Relaxed structures from a DFT study of Mg substituting for Al at the Σ5 (310)[001] symmetric tilt grain boundary in CsCl-type RuAl

They can include metastable forms and reference structures, such as a clean host or a free molecule. Learned potentials proposed many of the starting structures, and made any amorphous part.

A periodic cell (Al77MgRu78), relaxed in r2SCAN with the first 24 atoms held:
156
Lattice="8.9491 0 0 0 9.4332 0 0 0 25.0331" pbc="T T T"
Ru 1.492 8.683 0.612
Ru 4.475 8.683 0.612
Ru 7.458 8.683 0.612
Al 0 4.099 0.861
Al 2.983 4.099 0.861
Al 5.966 4.099 0.861
Ru 1.492 5.923 1.692
Ru 4.475 5.923 1.692
Ru 7.458 5.923 1.692
Al 0 0.98 1.961
Al 2.983 0.98 1.961
Al 5.966 0.98 1.961
Al 0 8.631 23.527
Al 2.983 8.631 23.527
Al 5.966 8.631 23.527
Ru 1.492 3.82 23.87
Ru 4.475 3.82 23.87
Ru 7.458 3.82 23.87
Al 0 1.786 24.472
Al 2.983 1.786 24.472
Al 5.966 1.786 24.472
Ru 0 6.539 24.729
Ru 2.983 6.539 24.729
Ru 5.966 6.539 24.729
Ru 1.492 2.956 2.539
Ru 4.475 2.956 2.538
Ru 7.458 2.956 2.539
Al 0 7.749 2.628
Al 2.984 7.749 2.629
Al 5.966 7.749 2.629
Al 0 4.804 3.618
Al 2.984 4.805 3.617
Al 5.966 4.805 3.617
Ru 1.492 0.097 3.683
Ru 4.475 0.099 3.683
Ru 7.458 0.097 3.683
Al 0.001 2.027 4.532
Al 2.984 2.028 4.532
Al 5.966 2.027 4.532
Ru 1.491 6.711 4.482
Ru 4.474 6.711 4.483
Ru 7.457 6.711 4.482
Ru 1.493 3.866 5.481
Ru 4.475 3.866 5.481
Ru 7.457 3.866 5.481
Al 0 8.543 5.543
Al 2.984 8.542 5.543
Al 5.965 8.542 5.543
Ru 1.495 1.03 6.416
Ru 4.476 1.032 6.419
Ru 7.457 1.03 6.416
Al 0.001 5.782 6.363
Al 2.984 5.783 6.364
Al 5.967 5.783 6.364
Al 0.002 2.882 7.371
Al 2.991 2.881 7.378
Al 5.962 2.881 7.378
Ru 1.493 7.609 7.399
Ru 4.476 7.61 7.403
Ru 7.458 7.609 7.399
Ru 1.494 4.811 8.234
Ru 4.477 4.812 8.236
Ru 7.459 4.811 8.234
Al 0.002 0.11 8.295
Al 2.996 0.1 8.29
Al 5.957 0.1 8.29
Ru 1.52 1.976 9.294
Ru 7.434 1.976 9.294
Al 0.002 6.572 9.29
Al 2.994 6.591 9.297
Al 5.959 6.591 9.297
Ru 4.477 1.968 9.352
Al 0.002 3.896 10.014
Al 2.987 3.928 10.007
Al 5.966 3.928 10.007
Ru 1.509 8.437 10.141
Ru 7.445 8.437 10.141
Ru 4.477 8.478 10.188
Mg 0.003 0.814 11.044
Al 2.963 0.796 11.019
Al 5.992 0.796 11.018
Ru 1.494 5.585 11.341
Ru 4.477 5.601 11.344
Ru 7.46 5.585 11.34
Al 0.002 7.614 11.916
Al 2.976 7.637 11.947
Al 5.977 7.638 11.947
Ru 2.949 2.911 12.222
Ru 6.002 2.911 12.222
Ru 0.001 2.957 12.282
Ru 4.478 0.778 13.133
Ru 1.514 0.816 13.202
Ru 7.442 0.817 13.202
Al 0.002 5.362 13.393
Al 2.984 5.356 13.386
Al 5.969 5.356 13.385
Ru 4.476 3.531 14.208
Ru 1.5 3.543 14.251
Ru 7.452 3.543 14.252
Al 0.002 8.475 14.463
Al 2.986 8.473 14.474
Al 5.968 8.474 14.474
Ru 1.495 6.497 15.075
Ru 4.477 6.496 15.071
Ru 7.459 6.497 15.075
Al 0.002 1.701 15.176
Al 2.994 1.701 15.167
Al 5.959 1.701 15.167
Al 2.994 4.646 16.153
Al 5.959 4.646 16.153
Al 0.002 4.652 16.16
Ru 1.494 9.343 16.213
Ru 4.477 9.341 16.211
Ru 7.46 9.343 16.213
Ru 1.494 2.734 17.017
Ru 4.477 2.732 17.017
Ru 7.459 2.734 17.017
Al 0.002 7.417 17.06
Al 2.985 7.415 17.061
Al 5.968 7.415 17.061
Ru 1.495 5.573 18.02
Ru 4.476 5.574 18.02
Ru 7.458 5.573 18.02
Al 0.002 0.891 18.072
Al 2.985 0.892 18.071
Al 5.968 0.892 18.071
Al 0.001 3.649 18.898
Al 2.985 3.649 18.898
Al 5.966 3.649 18.898
Ru 1.492 8.4 18.953
Ru 4.475 8.401 18.952
Ru 7.459 8.4 18.953
Ru 1.492 1.816 19.933
Ru 4.475 1.815 19.933
Ru 7.458 1.816 19.933
Al 0.001 6.55 19.916
Al 2.984 6.551 19.917
Al 5.967 6.551 19.917
Ru 1.492 4.614 20.765
Ru 4.475 4.614 20.765
Ru 7.458 4.614 20.765
Al 0.001 9.323 20.822
Al 2.984 9.324 20.822
Al 5.966 9.324 20.822
Al 0 2.83 21.821
Al 2.984 2.83 21.821
Al 5.966 2.83 21.821
Ru 1.492 7.452 21.873
Ru 4.475 7.452 21.872
Ru 7.458 7.452 21.873
Al 0 5.49 22.535
Al 2.984 5.49 22.535
Al 5.966 5.49 22.535
Ru 1.492 0.955 22.701
Ru 4.475 0.955 22.701
Ru 7.458 0.955 22.701

A slab (Al77MgRu78, net moment 4.5 μB), relaxed in r2SCAN with the first 24 atoms held:
156
Lattice="8.9491 0 0 0 9.4332 0 0 0 37.64" pbc="T T F"
Al 0.002 8.624 17.707
Al 2.985 8.624 17.707
Al 5.968 8.624 17.707
Ru 1.493 3.805 18.046
Ru 4.476 3.805 18.046
Ru 7.459 3.805 18.046
Al 0.002 1.776 18.647
Al 2.985 1.776 18.647
Al 5.968 1.776 18.647
Ru 0.002 6.536 18.913
Ru 2.985 6.536 18.913
Ru 5.968 6.536 18.913
Ru 1.493 8.679 19.827
Ru 4.476 8.679 19.827
Ru 7.459 8.679 19.827
Al 0.002 4.094 20.071
Al 2.985 4.094 20.071
Al 5.968 4.094 20.071
Ru 1.493 5.921 20.908
Ru 4.476 5.921 20.908
Ru 7.459 5.921 20.908
Al 0.002 0.979 21.171
Al 2.985 0.979 21.171
Al 5.968 0.979 21.171
Ru 0.004 2.676 6.51
Ru 2.976 2.736 6.499
Ru 5.981 2.736 6.498
Mg 0.003 5.526 7.258
Ru 1.512 0.926 7.492
Ru 7.445 0.926 7.492
Ru 4.479 0.954 7.49
Al 2.993 5.389 7.612
Al 5.961 5.39 7.611
Ru 1.478 3.56 8.37
Ru 4.478 3.553 8.392
Ru 7.476 3.56 8.37
Al 2.988 8.391 8.439
Al 5.967 8.39 8.439
Al 0.003 8.397 8.457
Ru 1.497 6.483 9.254
Ru 4.478 6.484 9.253
Ru 7.459 6.483 9.254
Al 0.003 1.707 9.432
Al 2.979 1.717 9.435
Al 5.975 1.717 9.436
Al 0.002 4.649 10.3
Al 2.983 4.636 10.335
Al 5.971 4.636 10.335
Ru 1.498 9.287 10.323
Ru 4.478 9.283 10.32
Ru 7.457 9.287 10.323
Ru 1.489 2.734 11.22
Ru 4.477 2.732 11.221
Ru 7.465 2.734 11.22
Al 0.003 7.407 11.217
Al 2.978 7.401 11.21
Al 5.976 7.401 11.21
Al 0.003 0.845 12.2
Al 2.986 0.847 12.2
Al 5.969 0.847 12.199
Ru 1.491 5.553 12.198
Ru 4.477 5.556 12.199
Ru 7.463 5.553 12.198
Al 0.002 3.638 13.098
Al 2.985 3.639 13.098
Al 5.968 3.639 13.098
Ru 1.494 8.38 13.118
Ru 4.477 8.379 13.114
Ru 7.46 8.38 13.118
Ru 1.494 1.785 14.086
Ru 4.476 1.785 14.087
Ru 7.459 1.785 14.086
Al 0.002 6.535 14.092
Al 2.984 6.535 14.091
Al 5.969 6.534 14.091
Ru 1.493 4.602 14.954
Ru 4.476 4.602 14.954
Ru 7.459 4.602 14.954
Al 0.002 9.308 14.993
Al 2.986 9.306 14.992
Al 5.967 9.306 14.992
Al 0.002 2.809 15.984
Al 2.985 2.81 15.984
Al 5.968 2.81 15.984
Ru 1.493 7.44 16.047
Ru 4.476 7.44 16.047
Ru 7.459 7.44 16.047
Al 0.002 5.48 16.72
Al 2.985 5.48 16.72
Al 5.968 5.48 16.72
Ru 1.494 0.942 16.872
Ru 4.476 0.942 16.872
Ru 7.459 0.942 16.872
Ru 1.493 2.96 21.758
Ru 4.476 2.96 21.758
Ru 7.459 2.96 21.758
Al 0.001 7.744 21.859
Al 2.984 7.744 21.859
Al 5.968 7.744 21.859
Al 0.002 4.818 22.831
Al 2.985 4.818 22.831
Al 5.968 4.818 22.831
Ru 1.493 0.104 22.896
Ru 4.476 0.104 22.896
Ru 7.459 0.104 22.896
Ru 1.493 6.716 23.721
Ru 4.476 6.716 23.721
Ru 7.459 6.716 23.721
Al 0.002 2.025 23.753
Al 2.985 2.025 23.753
Al 5.968 2.025 23.753
Ru 1.494 3.871 24.693
Ru 4.477 3.871 24.693
Ru 7.46 3.871 24.693
Al 0.002 8.561 24.753
Al 2.985 8.561 24.753
Al 5.968 8.561 24.753
Al 0.003 5.782 25.607
Al 2.986 5.782 25.607
Al 5.969 5.782 25.607
Ru 1.494 1.042 25.653
Ru 4.477 1.042 25.653
Ru 7.46 1.042 25.653
Al 0.003 2.914 26.589
Al 2.986 2.914 26.589
Al 5.969 2.914 26.589
Ru 1.494 7.639 26.611
Ru 4.477 7.639 26.611
Ru 7.46 7.639 26.611
Al 0.004 0.091 27.541
Al 2.987 0.091 27.541
Al 5.97 0.091 27.541
Ru 1.495 4.809 27.464
Ru 4.478 4.809 27.464
Ru 7.461 4.809 27.464
Ru 1.495 2.013 28.548
Ru 4.479 2.013 28.548
Ru 7.462 2.013 28.548
Al 0.003 6.653 28.464
Al 2.986 6.653 28.464
Al 5.969 6.653 28.464
Al 0.003 3.894 29.334
Al 2.986 3.894 29.334
Al 5.969 3.894 29.334
Ru 1.495 8.554 29.495
Ru 4.478 8.554 29.495
Ru 7.461 8.554 29.495
Al 0.003 0.944 30.169
Al 2.986 0.944 30.169
Al 5.969 0.944 30.169
Ru 1.495 5.667 30.341
Ru 4.479 5.667 30.341
Ru 7.462 5.667 30.341
Al 0.003 7.44 31.14
Al 2.986 7.44 31.14
Al 5.969 7.441 31.14

A slab (Al77MgRu78, net moment 4.2 μB), relaxed in r2SCAN with the first 24 atoms held:
156
Lattice="8.9491 0 0 0 9.4332 0 0 0 37.64" pbc="T T F"
Al 0.002 8.624 17.707
Al 2.985 8.624 17.707
Al 5.968 8.624 17.707
Ru 1.493 3.805 18.046
Ru 4.476 3.805 18.046
Ru 7.459 3.805 18.046
Al 0.002 1.776 18.647
Al 2.985 1.776 18.647
Al 5.968 1.776 18.647
Ru 0.002 6.536 18.913
Ru 2.985 6.536 18.913
Ru 5.968 6.536 18.913
Ru 1.493 8.679 19.827
Ru 4.476 8.679 19.827
Ru 7.459 8.679 19.827
Al 0.002 4.094 20.071
Al 2.985 4.094 20.071
Al 5.968 4.094 20.071
Ru 1.493 5.921 20.908
Ru 4.476 5.921 20.908
Ru 7.459 5.921 20.908
Al 0.002 0.979 21.171
Al 2.985 0.979 21.171
Al 5.968 0.979 21.171
Ru -0.001 2.754 6.495
Ru 2.988 2.754 6.496
Ru 5.971 2.755 6.495
Ru 1.493 0.966 7.483
Ru 4.481 0.966 7.483
Ru 7.46 0.965 7.484
Al 0.002 5.384 7.596
Al 2.985 5.383 7.596
Al 5.968 5.385 7.596
Ru 1.492 3.552 8.396
Ru 4.478 3.552 8.397
Ru 7.458 3.553 8.398
Al 0.002 8.408 8.424
Al 2.985 8.409 8.423
Al 5.968 8.408 8.424
Ru 1.494 6.486 9.228
Ru 4.477 6.486 9.228
Ru 7.46 6.486 9.228
Al 0.002 1.701 9.443
Al 2.985 1.701 9.441
Al 5.968 1.701 9.444
Al 0.002 4.644 10.338
Al 2.985 4.644 10.338
Al 5.968 4.645 10.339
Ru 1.494 9.275 10.314
Ru 4.477 9.275 10.314
Ru 7.46 9.275 10.315
Ru 1.493 2.733 11.222
Ru 4.476 2.733 11.223
Ru 7.459 2.733 11.223
Al 0.002 7.4 11.211
Al 2.985 7.4 11.211
Al 5.968 7.4 11.211
Al 0.002 0.842 12.195
Al 2.985 0.842 12.195
Al 5.968 0.842 12.195
Ru 1.493 5.556 12.2
Ru 4.476 5.556 12.2
Ru 7.459 5.556 12.201
Al 0.002 3.638 13.1
Al 2.984 3.638 13.1
Al 5.967 3.638 13.1
Ru 1.493 8.38 13.116
Ru 4.476 8.38 13.116
Ru 7.459 8.38 13.116
Ru 1.493 1.782 14.085
Ru 4.476 1.782 14.085
Ru 7.459 1.782 14.085
Al 0.002 6.535 14.093
Al 2.984 6.535 14.093
Al 5.967 6.535 14.093
Ru 1.493 4.602 14.955
Ru 4.476 4.602 14.955
Ru 7.459 4.602 14.955
Al 0.002 9.306 14.993
Al 2.985 9.305 14.993
Al 5.968 9.305 14.993
Al 0.002 2.809 15.983
Al 2.985 2.809 15.983
Al 5.968 2.809 15.983
Ru 1.493 7.44 16.048
Ru 4.476 7.44 16.048
Ru 7.459 7.44 16.048
Al 0.001 5.479 16.721
Al 2.984 5.479 16.721
Al 5.967 5.479 16.721
Ru 1.493 0.942 16.872
Ru 4.476 0.942 16.872
Ru 7.459 0.942 16.872
Ru 1.493 2.96 21.759
Ru 4.476 2.959 21.759
Ru 7.459 2.96 21.759
Al 0.001 7.744 21.858
Al 2.984 7.745 21.858
Al 5.967 7.745 21.858
Al 0.002 4.819 22.831
Al 2.986 4.818 22.832
Al 5.966 4.818 22.832
Ru 1.493 0.104 22.897
Ru 4.476 0.104 22.897
Ru 7.459 0.104 22.897
Ru 1.493 6.717 23.72
Ru 4.476 6.718 23.719
Ru 7.458 6.717 23.72
Al 0.002 2.025 23.754
Al 2.984 2.024 23.756
Al 5.97 2.024 23.756
Ru 1.494 3.872 24.692
Ru 4.476 3.869 24.695
Ru 7.459 3.872 24.692
Al 0.002 8.562 24.753
Al 2.984 8.562 24.755
Al 5.969 8.563 24.755
Al 0.003 5.784 25.6
Al 2.986 5.785 25.602
Al 5.968 5.785 25.602
Ru 1.489 1.039 25.657
Ru 4.477 1.043 25.653
Ru 7.465 1.039 25.657
Al 0.003 2.917 26.587
Al 2.977 2.912 26.591
Al 5.977 2.912 26.591
Ru 1.489 7.642 26.611
Ru 4.477 7.638 26.611
Ru 7.465 7.642 26.611
Al 2.981 0.087 27.54
Al 5.975 0.087 27.54
Ru 1.497 4.818 27.456
Ru 4.478 4.811 27.46
Ru 7.458 4.818 27.455
Al 0.004 0.104 27.594
Ru 1.497 2.013 28.537
Ru 4.479 2.006 28.528
Ru 7.46 2.012 28.535
Al 0.002 6.653 28.467
Al 2.979 6.657 28.466
Al 5.978 6.657 28.466
Al 0.003 3.891 29.303
Al 2.991 3.883 29.322
Al 5.966 3.883 29.322
Ru 1.496 8.547 29.492
Ru 4.479 8.542 29.48
Ru 7.461 8.548 29.493
Al 2.993 0.937 30.158
Al 5.963 0.938 30.158
Ru 1.496 5.644 30.334
Ru 7.461 5.644 30.335
Ru 4.479 5.665 30.339
Mg 0.004 1.054 30.514
Al 0.004 7.425 31.128
Al 2.976 7.438 31.128
Al 5.98 7.439 31.128

A slab (Al77MgRu78, net moment 4.3 μB), relaxed in r2SCAN with the first 24 atoms held:
156
Lattice="8.9491 0 0 0 9.4332 0 0 0 37.64" pbc="T T F"
Al 0.002 8.624 17.707
Al 2.985 8.624 17.707
Al 5.968 8.624 17.707
Ru 1.493 3.805 18.046
Ru 4.476 3.805 18.046
Ru 7.459 3.805 18.046
Al 0.002 1.776 18.647
Al 2.985 1.776 18.647
Al 5.968 1.776 18.647
Ru 0.002 6.536 18.913
Ru 2.985 6.536 18.913
Ru 5.968 6.536 18.913
Ru 1.493 8.679 19.827
Ru 4.476 8.679 19.827
Ru 7.459 8.679 19.827
Al 0.002 4.094 20.071
Al 2.985 4.094 20.071
Al 5.968 4.094 20.071
Ru 1.493 5.921 20.908
Ru 4.476 5.921 20.908
Ru 7.459 5.921 20.908
Al 0.002 0.979 21.171
Al 2.985 0.979 21.171
Al 5.968 0.979 21.171
Ru 0.004 2.754 6.495
Ru 2.987 2.754 6.495
Ru 5.97 2.754 6.495
Ru 1.496 0.965 7.484
Ru 4.478 0.965 7.484
Ru 7.462 0.965 7.484
Al 0.003 5.383 7.597
Al 2.985 5.384 7.597
Al 5.968 5.383 7.597
Ru 1.494 3.552 8.397
Ru 4.477 3.552 8.397
Ru 7.46 3.552 8.397
Al 0.003 8.408 8.424
Al 2.986 8.408 8.424
Al 5.969 8.408 8.424
Ru 1.495 6.486 9.228
Ru 4.478 6.486 9.228
Ru 7.461 6.486 9.228
Al 0.003 1.701 9.443
Al 2.986 1.701 9.443
Al 5.969 1.701 9.443
Al 0.002 4.644 10.338
Al 2.985 4.644 10.338
Al 5.968 4.644 10.338
Ru 1.494 9.275 10.314
Ru 4.478 9.275 10.314
Ru 7.46 9.275 10.314
Ru 1.494 2.733 11.223
Ru 4.477 2.733 11.223
Ru 7.46 2.733 11.223
Al 0.002 7.4 11.211
Al 2.986 7.4 11.211
Al 5.969 7.4 11.211
Al 0.002 0.842 12.195
Al 2.986 0.842 12.195
Al 5.969 0.842 12.195
Ru 1.494 5.556 12.2
Ru 4.477 5.556 12.2
Ru 7.46 5.556 12.2
Al 0.002 3.637 13.101
Al 2.985 3.638 13.101
Al 5.968 3.637 13.101
Ru 1.494 8.379 13.116
Ru 4.477 8.379 13.116
Ru 7.46 8.379 13.116
Ru 1.493 1.782 14.085
Ru 4.476 1.782 14.085
Ru 7.459 1.782 14.085
Al 0.002 6.535 14.093
Al 2.985 6.535 14.093
Al 5.968 6.535 14.093
Ru 1.493 4.602 14.955
Ru 4.476 4.602 14.955
Ru 7.459 4.602 14.955
Al 0.002 9.305 14.993
Al 2.985 9.305 14.993
Al 5.968 9.305 14.993
Al 0.002 2.809 15.983
Al 2.985 2.809 15.983
Al 5.968 2.809 15.983
Ru 1.493 7.44 16.048
Ru 4.476 7.44 16.048
Ru 7.459 7.44 16.048
Al 0.002 5.479 16.721
Al 2.985 5.479 16.721
Al 5.968 5.479 16.721
Ru 1.494 0.942 16.872
Ru 4.476 0.942 16.872
Ru 7.46 0.942 16.872
Ru 1.494 2.96 21.758
Ru 4.476 2.96 21.759
Ru 7.459 2.959 21.758
Al 0.001 7.744 21.86
Al 2.984 7.744 21.859
Al 5.968 7.744 21.859
Al 0.002 4.818 22.832
Al 2.985 4.818 22.832
Al 5.967 4.818 22.832
Ru 1.493 0.105 22.895
Ru 4.476 0.104 22.895
Ru 7.459 0.105 22.895
Ru 1.494 6.716 23.721
Ru 4.476 6.716 23.72
Ru 7.458 6.715 23.721
Al 0.002 2.025 23.754
Al 2.987 2.023 23.757
Al 5.966 2.023 23.757
Ru 1.495 3.871 24.694
Ru 4.476 3.871 24.693
Ru 7.458 3.871 24.694
Al 0.002 8.562 24.75
Al 2.985 8.562 24.751
Al 5.968 8.563 24.751
Al 0.003 5.782 25.603
Al 2.988 5.781 25.608
Al 5.966 5.781 25.608
Ru 1.494 1.04 25.654
Ru 4.477 1.038 25.66
Ru 7.46 1.04 25.654
Al 0.003 2.913 26.583
Al 2.989 2.913 26.59
Al 5.965 2.913 26.59
Ru 1.492 7.638 26.606
Ru 4.477 7.641 26.607
Ru 7.461 7.638 26.606
Al 0.004 0.084 27.543
Al 2.979 0.086 27.548
Al 5.977 0.086 27.548
Ru 1.491 4.811 27.462
Ru 4.478 4.806 27.473
Ru 7.464 4.812 27.462
Ru 1.496 2.011 28.538
Ru 7.46 2.01 28.537
Al 0.003 6.672 28.482
Al 2.985 6.653 28.455
Al 5.97 6.653 28.455
Ru 4.479 2.015 28.561
Al 0.003 3.883 29.32
Al 2.969 3.895 29.341
Al 5.987 3.895 29.34
Ru 1.498 8.543 29.496
Ru 4.479 8.545 29.479
Ru 7.459 8.543 29.495
Al 0.003 0.94 30.159
Al 2.98 0.929 30.166
Al 5.976 0.929 30.166
Ru 1.48 5.669 30.319
Ru 4.479 5.659 30.332
Ru 7.476 5.669 30.32
Al 2.994 7.433 31.137
Al 5.961 7.434 31.137
Mg 0.003 7.558 31.477

A slab (Al77MgRu78, net moment 1.3 μB), relaxed in r2SCAN with the first 24 atoms held:
156
Lattice="8.9491 0 0 0 9.4332 0 0 0 37.64" pbc="T T F"
Al 0.002 8.624 17.707
Al 2.985 8.624 17.707
Al 5.968 8.624 17.707
Ru 1.493 3.805 18.046
Ru 4.476 3.805 18.046
Ru 7.459 3.805 18.046
Al 0.002 1.776 18.647
Al 2.985 1.776 18.647
Al 5.968 1.776 18.647
Ru 0.002 6.536 18.913
Ru 2.985 6.536 18.913
Ru 5.968 6.536 18.913
Ru 1.493 8.679 19.827
Ru 4.476 8.679 19.827
Ru 7.459 8.679 19.827
Al 0.002 4.094 20.071
Al 2.985 4.094 20.071
Al 5.968 4.094 20.071
Ru 1.493 5.921 20.908
Ru 4.476 5.921 20.908
Ru 7.459 5.921 20.908
Al 0.002 0.979 21.171
Al 2.985 0.979 21.171
Al 5.968 0.979 21.171
Ru 0.03 2.66 6.507
Ru 2.943 2.705 6.497
Ru 5.989 2.724 6.483
Mg 8.946 5.535 7.267
Ru 1.506 0.902 7.489
Ru 4.488 0.938 7.496
Ru 7.444 0.914 7.503
Al 2.999 5.401 7.623
Al 5.962 5.393 7.627
Ru 1.478 3.567 8.353
Ru 4.477 3.555 8.379
Ru 7.476 3.558 8.363
Al 5.968 8.389 8.446
Al 2.995 8.387 8.454
Al 8.944 8.393 8.473
Ru 1.496 6.485 9.257
Ru 4.479 6.486 9.262
Ru 7.458 6.485 9.261
Al 0.001 1.705 9.427
Al 2.982 1.715 9.426
Al 5.974 1.717 9.431
Al 0.001 4.646 10.296
Al 2.985 4.632 10.332
Al 5.97 4.63 10.333
Ru 1.499 9.288 10.326
Ru 4.479 9.284 10.328
Ru 7.455 9.288 10.332
Ru 1.489 2.734 11.213
Ru 4.476 2.731 11.217
Ru 7.465 2.734 11.218
Al 0.003 7.407 11.223
Al 2.978 7.401 11.216
Al 5.976 7.4 11.217
Al 0.004 0.847 12.2
Al 2.985 0.848 12.2
Al 5.968 0.849 12.203
Ru 1.49 5.552 12.196
Ru 4.476 5.554 12.2
Ru 7.463 5.551 12.197
Al 0.003 3.638 13.095
Al 2.983 3.638 13.095
Al 5.968 3.638 13.096
Ru 1.494 8.381 13.121
Ru 4.476 8.379 13.117
Ru 7.46 8.381 13.121
Ru 1.494 1.786 14.086
Ru 4.476 1.786 14.087
Ru 7.459 1.786 14.086
Al 0.002 6.534 14.091
Al 2.983 6.534 14.09
Al 5.969 6.534 14.091
Ru 1.493 4.602 14.953
Ru 4.476 4.602 14.953
Ru 7.459 4.601 14.953
Al 0.002 9.309 14.995
Al 2.986 9.307 14.993
Al 5.967 9.307 14.994
Al 0.002 2.809 15.984
Al 2.985 2.81 15.985
Al 5.968 2.81 15.984
Ru 1.493 7.44 16.048
Ru 4.476 7.44 16.047
Ru 7.459 7.44 16.048
Al 0.001 5.48 16.72
Al 2.985 5.48 16.72
Al 5.967 5.48 16.72
Ru 1.494 0.942 16.872
Ru 4.476 0.942 16.873
Ru 7.459 0.942 16.873
Ru 1.493 2.96 21.758
Ru 4.476 2.96 21.758
Ru 7.459 2.96 21.758
Al 0.001 7.744 21.859
Al 2.985 7.744 21.859
Al 5.968 7.744 21.859
Al 0.002 4.818 22.831
Al 2.985 4.818 22.831
Al 5.968 4.818 22.831
Ru 1.493 0.104 22.896
Ru 4.476 0.104 22.896
Ru 7.459 0.104 22.896
Ru 1.493 6.716 23.721
Ru 4.476 6.716 23.721
Ru 7.459 6.716 23.721
Al 0.002 2.025 23.753
Al 2.985 2.025 23.753
Al 5.968 2.025 23.753
Ru 1.494 3.872 24.693
Ru 4.477 3.872 24.693
Ru 7.46 3.872 24.693
Al 0.002 8.561 24.753
Al 2.985 8.561 24.753
Al 5.968 8.561 24.753
Al 0.003 5.782 25.607
Al 2.986 5.782 25.607
Al 5.969 5.782 25.607
Ru 1.494 1.042 25.653
Ru 4.477 1.042 25.653
Ru 7.46 1.042 25.653
Al 0.003 2.914 26.589
Al 2.986 2.914 26.589
Al 5.969 2.914 26.589
Ru 1.494 7.639 26.611
Ru 4.477 7.639 26.611
Ru 7.46 7.639 26.611
Al 0.004 0.091 27.541
Al 2.987 0.091 27.541
Al 5.97 0.091 27.541
Ru 1.495 4.809 27.464
Ru 4.478 4.809 27.464
Ru 7.461 4.809 27.464
Ru 1.496 2.013 28.548
Ru 4.479 2.013 28.548
Ru 7.462 2.013 28.548
Al 0.003 6.653 28.464
Al 2.986 6.653 28.464
Al 5.969 6.653 28.464
Al 0.004 3.894 29.334
Al 2.986 3.894 29.334
Al 5.97 3.894 29.334
Ru 1.495 8.554 29.495
Ru 4.478 8.554 29.495
Ru 7.462 8.554 29.495
Al 0.003 0.944 30.169
Al 2.986 0.944 30.169
Al 5.969 0.944 30.169
Ru 1.496 5.667 30.341
Ru 4.479 5.667 30.341
Ru 7.462 5.667 30.341
Al 0.003 7.441 31.14
Al 2.986 7.441 31.14
Al 5.969 7.441 31.14
